Relaxed point defects in Sr3Si2As4 (C2/c)

Each is one defect in a periodic cell, named by the atoms that it adds and removes. Nearby atoms may have rearranged, and its site needn't be the most stable one. Unless it was free, the lattice is the bulk crystal's, which may come from another functional.

One Si vacancy (As48Si23Sr36, charge +2), relaxed in r2SCAN:
107
Lattice="-3.3364 8.4494 12.5088 -3.3364 -8.4494 12.5088 13.8598 8.4494 -0.0097" pbc="T T T"
As 6.126 3.333 1.371
As 10.495 7.339 1.581
Si 9.253 5.461 2.159
Si 0.628 3.027 4.093
As 8.742 5.122 4.483
Sr 1.649 -1.09 4.701
As 3.895 1.142 4.698
As -0.6 1.155 4.68
Sr 6.266 3.152 4.71
Sr 6.266 7.35 4.694
Sr 10.883 7.471 4.691
As 3.77 5.133 4.867
Si 2.664 3.03 5.263
Si -1.361 -3.041 7.224
Si 3.253 5.418 7.22
As 2.117 3.335 7.587
As 11.373 3.318 7.573
As 1.892 -1.13 7.845
Sr 4.277 0.981 7.812
Sr -0.343 1.106 7.83
Sr 8.89 5.297 7.772
As 2.032 7.315 7.812
As 6.521 7.312 7.825
As 11.266 7.316 7.766
Sr 8.89 9.429 7.811
Sr -0.344 5.305 7.89
As 6.425 3.328 8.028
As 11.044 11.772 8.033
Si 0.668 -3.021 8.42
Si 5.296 5.417 8.399
Si 5.895 3.035 10.357
Si 10.512 11.481 10.362
As 4.763 5.118 10.732
As 9.387 13.561 10.741
As 0.119 -3.323 10.768
Sr -2.373 -1.135 10.811
Sr -2.328 -5.333 10.907
Sr 6.903 -1.103 10.94
Sr 2.288 -0.986 10.947
As 4.662 1.144 10.935
Sr 2.294 3.144 10.908
Sr 2.302 7.345 10.949
Sr -2.325 7.457 10.949
Sr 6.895 7.473 10.923
Sr 6.903 11.613 10.913
As -0.135 1.074 11.038
As 9.157 1.12 10.956
As 4.535 9.593 10.961
As 9.305 9.566 10.963
As 9.08 5.117 11.136
As -0.181 5.091 11.171
Si 7.946 3.016 11.523
Si 3.308 11.488 11.536
Si -1.327 3.018 11.563
Si 8.527 5.427 13.434
Si 3.881 -3.015 13.484
Si -0.711 5.418 13.497
As -1.864 3.321 13.891
As 7.446 3.365 13.867
Sr 0.366 -3.249 14.066
As 2.608 -1.131 14.065
Sr 9.534 0.982 14.058
Sr 4.917 1.11 14.076
Sr 0.47 1.166 14.068
Sr 4.953 5.323 14.084
As -1.941 7.319 14.06
As 2.571 7.317 14.087
As 7.372 7.333 14.053
Sr 4.91 9.449 14.072
Sr 0.339 9.52 14.068
Sr 9.376 9.752 14.077
Sr 9.534 13.779 14.068
As -2.177 -5.109 14.257
As 2.516 3.382 14.304
As 7.032 11.827 14.257
As -3.189 -2.868 14.568
Si 1.331 5.438 14.674
Si 1.915 3.048 16.625
Si 6.529 11.485 16.598
As -3.829 -3.312 16.925
As 0.785 5.129 16.997
As -4.03 1.11 17.198
As 0.659 1.129 17.154
As 5.173 1.137 17.214
Sr -1.687 3.171 17.226
Sr 7.531 3.155 17.21
Sr 7.539 7.353 17.21
Sr 2.938 7.473 17.204
As 5.309 9.591 17.17
Sr -1.685 -0.982 17.306
As -4.155 5.121 17.407
As 5.072 5.118 17.413
Si 3.953 3.031 17.801
Si 8.584 11.479 17.753
Si 4.542 5.423 19.745
As 3.416 3.333 20.126
Sr -3.68 0.982 20.338
Sr 0.947 1.113 20.326
Sr 0.938 5.306 20.332
As 3.312 7.315 20.311
As 7.819 7.304 20.337
Sr 5.561 9.535 20.32
As -1.542 3.342 20.563
Si 6.584 5.416 20.918
Si -2.077 3.028 22.886
As -3.289 1.124 23.446
As 1.095 5.126 23.672

As in place of one Si atom (As49Si23Sr36, charge +1), relaxed in r2SCAN:
108
Lattice="-3.3364 8.4494 12.5088 -3.3364 -8.4494 12.5088 13.8598 8.4494 -0.0097" pbc="T T T"
As 6.098 3.325 1.349
As 10.495 7.306 1.569
Si 9.264 5.411 2.14
Si 0.626 2.993 4.126
As 8.725 5.111 4.468
Sr 1.641 -1.113 4.69
As -0.619 1.121 4.677
As 3.888 1.128 4.696
Sr 6.257 3.144 4.683
Sr 6.256 7.346 4.68
Sr 10.87 7.45 4.679
As 3.781 5.113 4.886
Si 2.672 3.022 5.283
Si -1.372 -3.04 7.221
Si 3.247 5.415 7.223
As 2.113 3.328 7.603
As 11.359 3.321 7.592
As 1.897 -1.142 7.832
Sr 4.268 0.975 7.811
Sr -0.35 1.09 7.824
Sr 8.889 5.294 7.766
As 2.025 7.311 7.799
As 6.517 7.302 7.819
As 11.257 7.307 7.775
Sr 8.89 9.425 7.802
Sr -0.346 5.302 7.892
As 6.421 3.322 8.019
As 11.043 11.774 8.015
Si 0.667 -3.038 8.399
Si 5.29 5.41 8.4
Si 5.878 3.029 10.346
Si 10.504 11.479 10.347
As 0.126 -3.334 10.732
As 4.76 5.117 10.737
As 9.378 13.566 10.729
Sr -2.328 -5.316 10.904
Sr -2.336 -1.091 10.897
Sr 6.898 -1.111 10.933
Sr 2.279 -0.99 10.941
As 4.655 1.135 10.923
As 9.156 1.122 10.948
Sr 2.284 3.146 10.943
Sr 2.287 7.348 10.94
Sr -2.331 7.461 10.944
Sr 6.888 7.485 10.913
As 9.271 9.584 10.914
Sr 6.902 11.608 10.929
As -0.092 1.126 10.974
As 4.531 9.584 10.959
As 9.054 5.109 11.138
As -0.183 5.114 11.161
Si -1.318 3.027 11.538
Si 7.927 3.003 11.51
Si 3.298 11.48 11.525
Si 8.379 5.407 13.379
Si 3.888 -3.037 13.473
Si -0.724 5.417 13.488
As -1.852 3.328 13.867
As 7.39 3.325 13.854
As -2.071 -1.11 14.044
As 2.658 -1.143 14.049
Sr 0.309 -3.169 14.051
Sr 0.333 1.011 14.074
Sr 9.521 0.955 14.057
Sr 4.898 1.08 14.069
Sr 4.893 5.286 14.085
As -1.954 7.315 14.055
As 2.554 7.304 14.082
As 7.3 7.31 14.056
Sr 4.898 9.446 14.068
Sr 0.334 9.518 14.058
Sr 9.524 9.589 14.054
Sr 9.534 13.739 14.061
As -2.179 -5.155 14.285
As 2.449 3.33 14.278
As 7.059 11.776 14.266
As -3.368 -3.029 14.613
Si 1.316 5.415 14.663
Si 1.906 3.03 16.61
Si 6.52 11.474 16.597
As -3.851 -3.357 17.01
As 0.777 5.116 16.99
Sr -1.691 -0.98 17.208
As -4.069 1.124 17.209
As 0.674 1.134 17.179
As 5.167 1.126 17.204
Sr 7.52 3.136 17.219
Sr -1.696 3.152 17.202
Sr 7.526 7.354 17.214
Sr 2.928 7.461 17.194
As 5.292 9.58 17.17
As -4.168 5.109 17.401
As 5.073 5.115 17.4
Si 3.946 3.025 17.783
Si 8.562 11.473 17.77
Si 4.535 5.413 19.733
As 3.408 3.325 20.111
Sr -3.687 0.975 20.326
Sr 0.936 1.101 20.32
Sr 0.933 5.29 20.321
As 3.305 7.308 20.301
As 7.809 7.307 20.337
Sr 5.554 9.538 20.311
As -1.54 3.324 20.531
Si 6.578 5.413 20.907
Si -2.079 3.028 22.859
As -3.302 1.13 23.437
As 1.091 5.116 23.654

One Sr vacancy (As48Si24Sr35, charge -2), relaxed in r2SCAN:
107
Lattice="-3.3364 8.4494 12.5088 -3.3364 -8.4494 12.5088 13.8598 8.4494 -0.0097" pbc="T T T"
As 6.056 3.304 1.344
As 10.451 7.288 1.553
Si 9.25 5.417 2.126
Si 0.6 2.996 4.073
As 8.738 5.118 4.478
Sr 10.941 7.512 4.601
Sr 1.616 -1.065 4.672
As -0.575 1.135 4.741
As 3.897 1.141 4.716
Sr 6.262 3.155 4.689
Sr 6.273 7.342 4.675
As 3.794 5.126 4.899
Si 2.636 3.036 5.262
Si -1.374 -3.036 7.221
Si 3.248 5.419 7.225
As 2.119 3.337 7.606
As 11.364 3.329 7.605
As 1.901 -1.15 7.837
Sr 4.266 0.99 7.813
Sr -0.353 1.102 7.821
Sr -0.364 5.294 7.815
Sr 8.898 5.294 7.809
As 2.014 7.317 7.799
As 6.519 7.314 7.826
As 11.262 7.313 7.771
Sr 8.904 9.428 7.794
As 6.413 3.336 8.019
As 11.028 11.778 8.01
Si 0.663 -3.039 8.407
Si 5.285 5.418 8.402
Si 10.501 11.482 10.342
Si 5.898 3.036 10.363
As 0.099 -3.345 10.732
As 4.741 5.127 10.728
As 9.363 13.564 10.731
Sr -2.359 -1.119 10.94
As 4.637 1.142 10.911
As 9.108 1.133 10.887
Sr 2.272 3.155 10.938
Sr 2.26 7.341 10.949
Sr 6.903 7.46 10.941
As 9.267 9.586 10.912
Sr 6.916 -1.065 10.953
Sr 2.274 -0.994 10.95
As -0.096 1.127 10.964
Sr -2.405 7.512 11.024
As 4.516 9.582 10.953
Sr 6.896 11.603 10.957
Sr -2.409 -5.35 11.095
As -0.203 5.117 11.147
As 9.034 5.115 11.144
Si -1.321 3.03 11.539
Si 3.279 11.475 11.528
Si 7.933 2.995 11.553
Si 3.866 -3.061 13.488
Si -0.716 5.419 13.5
Si 8.494 5.414 13.483
As 7.381 3.345 13.846
As -1.867 3.329 13.863
As 2.66 -1.142 14.049
Sr 4.972 1.098 14.047
Sr 0.266 -3.149 14.08
As -2.088 -1.11 14.082
Sr 0.289 0.982 14.069
Sr 4.931 5.302 14.054
As -1.917 7.29 14.071
As 2.539 7.307 14.084
As 7.286 7.342 14.051
Sr 4.906 9.432 14.066
Sr 0.228 9.547 14.089
Sr 9.53 9.579 14.063
Sr 9.529 13.859 14.062
As -2.186 -5.106 14.289
As 2.477 3.304 14.281
As 7.064 11.776 14.272
Si 1.333 5.389 14.646
Si -3.297 -3.037 14.652
Si 1.919 3.027 16.607
Si 6.519 11.48 16.596
As -3.836 -3.332 16.991
Sr 7.607 3.1 17.041
As 0.786 5.109 16.984
Sr -1.703 -0.989 17.193
As -4.069 1.134 17.224
As 0.681 1.135 17.184
As 5.177 1.125 17.201
Sr -1.697 3.154 17.178
Sr 7.555 7.331 17.193
Sr 2.926 7.456 17.184
As 5.293 9.578 17.173
As -4.164 5.113 17.404
As 5.1 5.102 17.404
Si 3.963 3.023 17.778
Si 8.557 11.481 17.782
Si 4.535 5.412 19.728
As 3.408 3.32 20.111
Sr -3.709 0.979 20.341
Sr 0.932 1.092 20.323
Sr 0.93 5.284 20.321
As 3.296 7.301 20.296
Sr 5.551 9.552 20.316
As 7.796 7.313 20.353
As -1.547 3.319 20.533
Si 6.571 5.414 20.914
Si -2.101 3.024 22.865
As -3.315 1.127 23.444
As 1.078 5.108 23.659

Si in place of one As atom (As47Si25Sr36, charge -1), relaxed in r2SCAN:
108
Lattice="-3.3364 8.4494 12.5088 -3.3364 -8.4494 12.5088 13.8598 8.4494 -0.0097" pbc="T T T"
As 6.102 3.34 1.353
As 10.488 7.318 1.575
Si 9.26 5.426 2.153
Si 0.618 3.024 4.001
As 8.719 5.121 4.482
Sr 1.625 -1.082 4.688
As -0.627 1.127 4.696
As 3.883 1.131 4.721
Sr 6.236 3.151 4.689
Sr 6.243 7.346 4.686
Sr 10.878 7.475 4.694
As 3.771 5.113 4.906
Si 2.61 3.023 5.267
Si -1.385 -3.029 7.237
Si 3.241 5.409 7.23
As 2.114 3.331 7.628
As 11.356 3.33 7.609
As 1.891 -1.136 7.834
Sr 4.256 0.992 7.819
Sr -0.36 1.102 7.819
Sr -0.361 5.298 7.783
Sr 8.887 5.298 7.832
As 2.015 7.31 7.804
As 6.508 7.312 7.829
As 11.249 7.313 7.809
Sr 8.882 9.433 7.81
As 6.41 3.332 8.029
As 11.022 11.782 8.023
Si 0.659 -3.028 8.409
Si 5.278 5.418 8.41
Si 5.874 3.033 10.36
Si 10.492 11.482 10.352
As 0.129 -3.331 10.732
As 4.743 5.121 10.74
As 9.366 13.572 10.734
Sr 6.888 -1.092 10.945
Sr 2.268 -0.981 10.948
As 4.64 1.14 10.935
As 9.121 1.137 10.948
Sr 2.266 3.155 10.936
Sr 2.269 7.351 10.946
Sr -2.346 7.477 10.949
Sr 6.891 7.463 10.946
As 9.26 9.589 10.924
Sr 6.892 11.602 10.949
Sr -2.341 -5.305 11.022
Sr -2.349 -1.105 10.958
As -0.101 1.137 10.958
As 4.521 9.588 10.956
As 9.034 5.127 11.15
As -0.204 5.122 11.153
Si -1.324 3.032 11.536
Si 7.913 3.042 11.541
Si 3.292 11.483 11.535
Si 3.885 -3.025 13.485
Si -0.737 5.421 13.486
Si 8.53 5.442 13.504
As -1.863 3.334 13.865
As 7.364 3.35 13.861
As 7.258 7.331 14.046
Sr 0.261 -3.146 14.078
As -2.094 -1.108 14.088
As 2.664 -1.126 14.056
Sr 0.271 0.978 14.071
Sr 9.537 1.011 14.08
Sr 4.912 1.111 14.075
Sr 4.9 5.311 14.068
As -1.964 7.31 14.059
As 2.526 7.322 14.083
Sr 4.897 9.437 14.073
Sr 9.522 9.547 14.069
Sr 0.252 9.592 14.075
Sr 9.523 13.752 14.072
Si -2.166 -5.136 14.251
As 2.43 3.333 14.279
As 7.047 11.785 14.282
Si -3.253 -3.099 14.641
Si 1.308 5.424 14.658
Si 1.895 3.032 16.608
Si 6.506 11.482 16.611
As -3.857 -3.334 16.989
As 0.769 5.12 16.989
Sr -1.721 -1.004 17.19
As -4.081 1.141 17.219
As 0.667 1.139 17.188
As 5.157 1.134 17.213
Sr -1.705 3.151 17.198
Sr 7.551 3.152 17.182
Sr 7.551 7.335 17.185
Sr 2.908 7.472 17.192
As 5.284 9.584 17.186
As -4.182 5.118 17.416
As 5.06 5.12 17.408
Si 3.936 3.032 17.785
Si 8.548 11.482 17.787
Si 4.525 5.421 19.736
As 3.396 3.333 20.117
Sr -3.696 0.981 20.329
Sr 0.919 1.095 20.325
Sr 0.924 5.303 20.324
As 3.296 7.315 20.309
As 7.789 7.318 20.335
Sr 5.549 9.551 20.322
As -1.548 3.333 20.532
Si 6.567 5.423 20.913
Si -2.086 3.027 22.863
As -3.294 1.12 23.42
As 1.083 5.122 23.66
